Relaxed crystal structures

FeOs (P4/mmm), no spin, relaxed in r2SCAN:
{"group": "P4/mmm", "cell": {"a": 2.601, "c": 3.581}, "sites": [["Fe", "1a", 0, 0, 0], ["Os", "1d", 0.5, 0.5, 0.5]]}

FeGe (P4/mmm), relaxed in r2SCAN:
{"group": "P4/mmm", "cell": {"a": 2.834, "c": 3.151}, "sites": [["Fe", "1a", 0, 0, 0], ["Ge", "1d", 0.5, 0.5, 0.5]]}

FeGa (P4/mmm), relaxed in OFR2:
{"group": "P4/mmm", "cell": {"a": 2.605, "c": 3.731}, "sites": [["Fe", "1a", 0, 0, 0], ["Ga", "1d", 0.5, 0.5, 0.5]]}
